Relaxed structures: In0.875Ga0.125As/AlAs0.8125Sb0.1875 on In0.625Al0.375As(001)

Each layer is strained to the substrate's lattice, and an alloy is one quasirandom cell.

Bulk AlAs0.8125Sb0.1875, strained in its (001) plane (AlAs0.8125Sb0.1875), relaxed in r2SCAN+rVV10:
{"group": "Pmm2", "cell": {"a": 8.383, "b": 8.383, "c": 11.171}, "sites": [["Al", "2e", 0.2354, 0, 0.8072], ["Al", "2e", 0.2469, 0, 0.3149], ["Al", "2f", 0.236, 0.5, 0.308], ["Al", "2f", 0.2374, 0.5, 0.8051], ["Al", "2g", 0, 0.2482, 0.0606], ["Al", "2g", 0, 0.2489, 0.5581], ["Al", "2h", 0.5, 0.2382, 0.5689], ["Al", "2h", 0.5, 0.2501, 0.0777], ["As", "1a", 0, 0, 0.4375], ["As", "1a", 0, 0, 0.9382], ["As", "1b", 0, 0.5, 0.4384], ["As", "1b", 0, 0.5, 0.9377], ["As", "1c", 0.5, 0, 0.437], ["As", "4i", 0.2435, 0.248, 0.1903], ["As", "4i", 0.2439, 0.2479, 0.6846], ["Sb", "1c", 0.5, 0, 0.9368], ["Sb", "1d", 0.5, 0.5, 0.4374], ["Sb", "1d", 0.5, 0.5, 0.9367]]}

A superlattice of the two layers (24 Al, 44 As, 3 Ga, 21 In and 4 Sb atoms), relaxed in r2SCAN:
96
Lattice="8.3835 0 0 0 8.3835 0 0 0 35.1929" pbc="T T T"
In 0.005 0.014 0.712
In 0.004 4.174 0.719
In 4.186 0.104 0.769
Ga 4.187 4.099 0.758
As 2.183 4.147 2.213
As 6.2 4.156 2.194
As 2.079 0.031 2.307
As 6.303 0.021 2.286
In 6.292 2.113 3.842
In 2.117 6.26 3.786
In 6.265 6.259 3.777
In 2.092 2.114 3.887
As 8.378 6.273 5.336
As 4.216 2.092 5.429
As 8.359 2.102 5.44
As 4.196 6.283 5.369
In 4.218 4.213 6.96
In 8.356 4.226 6.964
In 8.356 8.343 6.968
In 4.216 8.355 6.964
As 2.098 4.195 8.475
As 2.106 8.379 8.501
As 6.285 4.294 8.574
As 6.273 8.278 8.598
In 2.12 2.112 10.045
In 6.271 2.109 10.044
In 2.117 6.271 10.048
Ga 6.271 6.269 10.051
As 8.287 6.286 11.471
As 0.003 2.091 11.566
As 4.197 2.191 11.649
As 4.29 6.197 11.553
Ga 4.22 4.219 13.06
In 8.368 4.215 13.076
In 4.214 8.359 13.072
In 8.362 8.354 13.08
As 2.205 4.226 14.507
As 6.188 4.203 14.554
As 2.101 8.357 14.609
As 6.283 8.374 14.656
In 2.131 2.126 16.1
In 6.254 2.124 16.153
In 2.119 6.264 16.169
In 6.267 6.261 16.184
As 0.014 2.118 17.668
As 0.006 6.269 17.741
As 4.178 2.102 17.756
As 4.188 6.282 17.786
Al 0.005 0.033 19.018
Al 4.187 0.007 19.086
Al 0.005 4.162 19.054
Al 4.187 4.186 19.098
As 2.074 0.024 20.414
As 6.31 0.026 20.404
As 2.079 4.169 20.431
As 6.305 4.167 20.421
Al 2 6.291 21.731
Al 6.382 6.291 21.723
Al 2.093 2.093 21.819
Al 6.29 2.093 21.814
As 4.193 2.094 23.206
As 8.382 2.095 23.162
Sb 4.193 6.29 23.202
As 8.381 6.289 23.163
Al 8.382 0.008 24.516
Al 8.382 4.184 24.516
Al 4.192 0.098 24.669
Al 4.192 4.095 24.668
As 2.036 0.017 25.944
As 6.347 0.017 25.946
As 2.035 4.175 25.948
As 6.348 4.175 25.95
Al 1.966 2.093 27.317
Al 6.416 2.093 27.318
Al 1.982 6.291 27.295
Al 6.4 6.291 27.295
Sb 4.191 2.095 28.759
As 8.383 2.089 28.793
As -0.001 6.296 28.784
Sb 4.191 6.292 28.755
Al 8.382 4.18 30.144
Al 8.382 0.015 30.18
Al 4.192 0 30.337
Al 4.192 4.196 30.327
As 2.058 0.018 31.621
As 6.324 0.018 31.624
As 2.04 4.181 31.583
As 6.342 4.182 31.586
Al 1.989 6.275 32.924
Al 6.392 6.276 32.931
Al 2.082 2.119 32.993
Al 6.3 2.119 32.997
As 0.001 2.098 34.319
As 0.002 6.285 34.346
As 4.189 2.192 34.36
Sb 4.187 6.207 34.392
